Relaxed structures: amorphous Fe69B20Co11

A learned potential made each cell by melting and quenching, and DFT then relaxed it at 0 K.

A cell of the glass, with its volume free (B19Co11Fe67), relaxed in r2SCAN:
97
Lattice="10.0562 0 0 0 10.0562 0 0 0 10.0562" pbc="T T T"
Fe 9.81 0.325 0.149
Fe 8.959 2.948 0.073
Fe 1.481 6.522 0.109
B 7.824 1.127 0.377
Fe 7.178 7.076 0.411
B 1.863 4.373 0.923
Fe 3.442 0.748 0.997
Fe 4.925 3.203 0.998
Fe 5.84 0.732 1.072
B 1.558 0.058 1.222
Fe 7.278 4.665 1.167
Fe 0.963 2.274 1.285
Fe 9.944 4.9 1.287
Fe 3.673 5.307 1.334
B 5.588 6.149 1.494
Fe 5.498 8.415 1.521
Fe 3.068 8.327 1.564
B 8.882 1.467 1.705
Fe 8.07 9.303 1.772
Fe 0.696 8.344 1.912
Co 7.077 2.388 2.116
Co 2.987 3.022 2.284
Fe 9.021 6.796 2.372
B 1.21 4.018 2.626
Fe 1.742 6.17 2.585
B 4.438 9.881 2.675
Fe 0.165 0.402 2.774
Fe 9.243 3.201 2.772
Fe 2.475 0.723 3.114
Fe 5.345 4.446 3.129
Fe 6.651 7.147 3.205
Fe 4.201 6.555 3.289
Fe 4.743 1.893 3.415
Fe 7.828 4.931 3.432
Fe 6.506 9.958 3.608
B 4.906 8.468 3.69
B 0.478 7.303 3.895
Co 8.962 8.723 3.901
Fe 2.486 8.416 3.972
Fe 0.972 2.497 4.142
Fe 8.631 1.328 4.152
Fe 2.792 4.174 4.184
Fe 0.237 5.128 4.186
Fe 6.848 2.901 4.449
Co 4.128 0.013 4.823
Fe 1.01 0.006 5.039
B 4.245 5.371 5.063
Co 8.572 6.666 5.118
Co 6.322 5.449 5.184
Fe 2.178 6.367 5.163
Co 4.758 3.368 5.48
Co 8.675 4.016 5.483
Fe 4.367 7.435 5.599
Fe 6.713 8.254 5.552
Co 6.476 0.949 5.815
Fe 2.718 1.906 5.871
Fe 0.423 7.856 5.997
Fe 8.571 9.764 5.971
B 8.087 2.1 6.147
Fe 10.024 1.649 6.297
Fe 1.029 3.71 6.322
B 4.718 1.598 6.568
Fe 2.559 8.903 6.627
Fe 3.022 4.647 6.676
Fe 4.897 9.453 6.885
Fe 6.605 3.362 7.047
Fe 10.041 5.74 6.993
B 1.567 0.556 7.067
Fe 4.963 5.757 7.248
Fe 7.478 5.664 7.257
B 6.997 9.457 7.339
Fe 8.471 7.826 7.646
Fe 2.326 6.727 7.732
Fe 8.975 3.471 7.753
B 4.004 7.852 7.809
B 2.429 3.102 7.896
Co 0.147 9.487 7.883
Fe 3.28 1.011 8.13
Fe 8.253 1.137 8.126
Co 4.522 3.154 8.119
Fe 5.86 0.976 8.223
Fe 6.063 7.693 8.219
B 0.444 7.404 8.326
Fe 0.859 1.855 8.55
Fe 0.94 4.292 8.948
B 7.576 4.298 8.966
Fe 3.223 4.881 9.111
Fe 8.929 5.77 9.323
Fe 5.778 5.168 9.395
Fe 1.899 8.926 9.45
Fe 4.505 9.384 9.427
Fe 7.298 9.362 9.49
B 4.632 1.682 9.641
Fe 6.654 2.638 9.552
Fe 4.186 7.023 9.773
Fe 2.807 2.731 9.905
Fe 9.441 8.025 9.993

A cell of the glass, with its volume free (B21Co11Fe71), relaxed in r2SCAN:
103
Lattice="10.2469 0 0 0 10.2469 0 0 0 10.2469" pbc="T T T"
Fe 0.195 1.434 0.037
Fe 5.237 6.776 0.124
Fe 2.109 3.102 0.151
Fe 7.649 7.74 0.283
Fe 2.802 0.68 0.441
Fe 6.36 1.339 0.37
Fe 7.447 5.22 0.407
Fe 3.816 8.727 0.384
Fe 1.061 9.156 0.647
Fe 4.384 2.744 0.662
B 6.388 3.337 0.935
B 1.188 5.01 0.962
Fe 10.031 6.822 0.952
Fe 2.226 6.973 1.129
B 7.114 9.85 1.146
B 9.688 4.883 1.622
Co 4.871 0.186 1.683
B 6.48 6.551 1.75
Fe 9.016 9.168 1.74
Fe 8.568 1.32 1.815
Co 8.101 3.623 1.993
Fe 0.744 3.199 2.078
Fe 5.594 4.765 2.221
Fe 2.971 4.861 2.227
Fe 0.837 0.584 2.331
Co 6.501 8.375 2.326
Fe 4.4 7.031 2.444
Fe 3.04 2.088 2.587
Fe 2.789 9.13 2.57
Fe 8.333 6.282 2.738
Fe 5.658 2.356 2.845
Fe 0.831 5.78 3
Fe 0.403 8.153 3.144
B 4.861 8.97 3.201
Fe 6.923 0.288 3.269
B 2.529 6.967 3.286
B 9.774 2.171 3.375
B 4.07 3.725 3.445
B 7.355 4.578 3.639
Fe 9.509 4.267 3.687
Fe 8.266 8.4 3.987
Fe 9.414 0.283 4.082
Fe 4.172 0.452 4.098
Fe 6.202 6.525 4.159
Co 1.523 1.6 4.327
Fe 7.751 2.529 4.254
Fe 1.914 3.97 4.296
B 9.673 6.615 4.639
Fe 5.742 3.988 4.664
Fe 3.908 5.574 4.655
Fe 1.617 9.527 4.66
Fe 3.736 8.138 4.806
B 5.881 1.637 4.856
Fe 6.048 9.067 4.988
Fe 1.565 6.894 5.098
Fe 3.862 2.585 5.25
B 0.3 5.058 5.329
Fe 9.829 2.67 5.409
Fe 8.261 4.874 5.554
Fe 7.822 0.762 5.853
Fe 9.77 8.67 5.874
Fe 7.618 7.301 6.024
Co 2.89 0.557 6.233
Co 0.379 0.534 6.36
B 4.348 4.193 6.4
Fe 5.182 0.525 6.505
B 3.174 6.831 6.501
Fe 1.583 2.667 6.568
B 8.163 2.842 6.581
Fe 2.208 4.966 6.596
Fe 6.159 5.353 6.613
Fe 6.039 2.857 6.697
Fe 0.033 6.525 6.891
Fe 5.02 7.751 6.882
Fe 2.004 8.61 6.985
Fe 9.974 4.239 7.375
B 8.281 5.894 7.379
Fe 6.846 9.292 7.39
B 8.759 10.167 7.529
Co 4.228 5.535 7.92
Fe 9.558 1.896 7.99
Fe 8.67 8.099 8.144
Fe 7.11 1.392 8.198
Fe 3.411 3.218 8.163
Co 7.757 4.081 8.154
Co 4 9.573 8.222
Fe 2.007 1.077 8.428
Fe 6.697 6.651 8.521
Fe 0.251 9.722 8.502
B 1.098 3.059 8.588
Fe 3.165 7.302 8.734
Co 4.744 1.393 8.88
Fe 1.545 5.274 9.008
Co 0.853 7.56 8.996
Fe 9.202 6.025 9.159
B 2.238 9.219 9.154
Fe 5.718 4.039 9.268
Fe 5.933 9.259 9.623
Fe 8.404 0.006 9.725
Fe 8.087 2.683 10.007
Fe 9.979 3.957 9.978
B 9.527 8.441 10
Fe 3.604 5.065 10.22

A cell of the glass, with its volume free (B19Co11Fe67), relaxed in r2SCAN:
97
Lattice="10.0751 0 0 0 10.0751 0 0 0 10.0751" pbc="T T T"
Fe 6.514 5.396 0
Fe 7.278 9.262 0.083
B 5.537 3.587 0.305
B 9.255 8.11 0.28
Fe 1.171 9.047 0.253
Fe 9.851 2.729 0.35
Co 3.675 4.57 0.495
Fe 7.174 2.315 0.609
Fe 1.038 4.954 0.596
Co 5.353 0.428 0.993
Fe 2.855 7.095 0.983
Fe 5.386 7.735 0.982
B 3.672 9.035 1.014
Fe 8.751 4.7 1.622
Co 0.29 6.974 1.629
Fe 7.626 7.081 1.622
Fe 0.957 1.089 1.768
Fe 3.289 0.825 1.991
Fe 4.559 2.828 1.999
Fe 2.094 3.234 2.019
Fe 6.517 4.19 2.077
B 2.589 5.257 2.111
Fe 9.286 9.152 2.051
B 0.021 3.237 2.35
Fe 4.707 5.852 2.438
Fe 8.806 1.542 2.501
Fe 1.865 8.857 2.578
Fe 6.787 9.519 2.602
Fe 6.544 1.862 2.969
Fe 4.279 8.631 3.032
B 9.065 6.3 3.055
B 6.062 7.513 3.134
Fe 0.688 5.028 3.238
B 3.217 2.286 3.547
Fe 2.594 6.672 3.701
Fe 7.096 5.767 3.798
Co 3.195 4.335 3.867
Fe 10.05 0.075 4.034
Fe 8.252 3.487 3.981
Fe 8.135 8 3.967
Fe 1.047 2.667 4.09
Co 0.489 7.628 4.105
Fe 2.416 0.444 4.278
Fe 4.849 1.01 4.38
Fe 5.427 3.831 4.362
Fe 7.789 0.481 4.824
B 9.261 1.931 4.811
Fe 4.957 6.372 4.857
Fe 5.854 8.87 4.971
B 6.568 2.274 5.085
Fe 9.28 5.904 5.061
Fe 3.235 8.454 5.359
Fe 3.05 2.471 5.606
B 1.137 9.223 5.562
Fe 1.73 4.838 5.683
B 4.02 4.522 5.844
Fe 9.174 8.663 5.985
Fe 0.582 1.188 6.069
Fe 9.77 3.71 6.103
Fe 7.316 4.492 6.083
B 6.276 0.879 6.196
Fe 7.234 6.919 6.27
B 2.397 0.08 6.37
Fe 1.08 7.287 6.5
Fe 7.962 2.298 6.645
Fe 5.183 2.694 6.694
Co 3.17 6.292 6.747
B 1.525 3.076 6.903
Fe 4.429 0.188 6.95
Fe 4.971 7.75 7.029
Fe 6.852 9.139 7.209
Co 5.411 5.345 7.307
Fe 9.249 6.089 7.347
Fe 8.68 0.382 7.616
Fe 3.297 3.958 7.726
Co 2.528 1.514 7.761
Fe 0.856 9.634 7.916
B 7.374 5.44 8.037
Fe 2.839 8.419 8.123
Fe 0.156 2.167 8.16
Fe 1.079 4.727 8.221
Co 9.012 8.249 8.376
Fe 6.457 1.039 8.473
Fe 6.612 3.463 8.496
Fe 8.829 4.092 8.701
Fe 6.758 7.299 8.768
B 8.259 2.075 8.873
B 4.841 4.355 8.982
Fe 4.15 6.438 9.077
Fe 1.02 7.014 9.112
Fe 4.96 9.103 9.127
Fe 4.511 2.126 9.335
B 1.084 1.017 9.571
Co 2.989 0.293 9.712
Fe 2.2 2.781 9.821
Co 8.859 6.147 9.752
Fe 9.218 0.42 9.974

A cell of the glass, with its volume free (B21Co11Fe71), relaxed in r2SCAN:
103
Lattice="10.2428 0 0 0 10.2428 0 0 0 10.2428" pbc="T T T"
Fe 1.122 4.334 0.027
Co 5.833 7.491 0.029
Fe 4.835 4.674 0.072
Fe 1.493 10.021 0.197
B 9.646 0.693 0.306
Co 2.373 6.13 0.448
B 4.657 2.718 0.69
B 1.132 7.785 0.714
Fe 3.379 8.338 0.688
B 7.334 8.782 0.683
Fe 9.501 8.908 0.655
B 5.86 1.393 0.809
Fe 8.897 4.357 0.791
Fe 2.5 2.535 1.003
B 9.139 2.249 1.094
B 4.328 6.408 1.067
Co 8.072 6.872 1.147
Fe 7.861 0.594 1.262
Fe 6.867 3.12 1.271
Fe 5.412 9.722 1.456
Fe 6.251 5.559 1.764
Fe 0.469 5.96 2.022
Fe 0.478 1.079 2.102
B 2.034 4.495 2.05
Fe 4.056 4.257 2.187
Fe 2.914 0.321 2.341
Fe 0.293 3.485 2.279
Fe 1.374 8.711 2.528
Fe 4.61 1.915 2.621
Fe 5.209 7.588 2.641
B 3.531 8.68 2.708
Fe 7.349 9.003 2.723
Fe 9.465 7.72 2.834
Fe 2.996 6.336 2.88
Fe 8.252 5.064 3.045
Fe 8.611 2.502 3.073
Fe 6.754 1.12 3.299
Fe 2.17 2.525 3.431
Fe 6.215 3.636 3.5
Fe 9.247 0.038 3.623
B 1.081 6.952 3.849
Co 7.223 7.057 3.833
Fe 4.86 9.825 3.915
Fe 5.122 5.713 4.102
B 9.675 4.093 4.217
Fe 1.449 4.826 4.17
B 3.555 1.257 4.334
Fe 1.536 0.269 4.492
B 8.576 8.447 4.534
Co 2.856 8.146 4.578
Fe 3.859 3.681 4.651
Fe 9.477 6.241 4.805
Fe 0.137 2.215 4.859
Fe 0.323 8.51 4.914
B 8.221 1.346 5.013
B 3.169 5.983 5.064
Fe 7.137 9.764 5.122
Fe 5.482 1.778 5.248
Fe 7.896 3.293 5.208
B 5.841 3.897 5.494
Fe 5.356 7.801 5.491
Fe 7.094 5.573 5.576
Fe 1.25 6.657 6.073
Fe 3.573 9.929 6.05
B 5.512 10.111 6.116
Fe 9.333 10.183 6.119
Fe 2.69 1.971 6.154
Co 10.082 4.467 6.247
Fe 7.811 7.793 6.326
Fe 2.446 4.501 6.435
Fe 4.738 5.394 6.481
B 0.743 1.114 6.722
Fe 3.353 7.416 6.83
Fe 1.445 9.339 6.843
Fe 4.677 3.1 7.043
Fe 9.204 2.282 7.113
Fe 7.077 1.099 7.173
Fe 7.079 3.899 7.42
Fe 8.726 5.912 7.489
Co 1.11 3.029 7.717
Fe 9.804 8.051 7.654
Fe 5.779 8.8 7.697
B 7.944 9.425 7.659
Fe 4.686 0.886 7.815
Co 6.249 6.525 7.819
Fe 1.271 5.559 8.223
Fe 2.176 0.968 8.363
B 5.246 4.661 8.378
Fe 9.673 0.134 8.521
Co 3.347 9.187 8.484
Co 9.419 4.135 8.718
Fe 1.565 7.893 8.943
Fe 3.256 3.26 8.977
Fe 4.027 6.518 8.962
Co 7.92 7.883 9.068
Fe 5.781 2.636 9.176
Fe 8.126 2.23 9.409
Fe 6.727 10.218 9.453
Fe 7.208 5.201 9.554
B 4.884 9.2 9.662
Fe 0.411 2.22 9.813
Fe 9.889 6.444 9.844
Fe 3.958 0.783 10.238
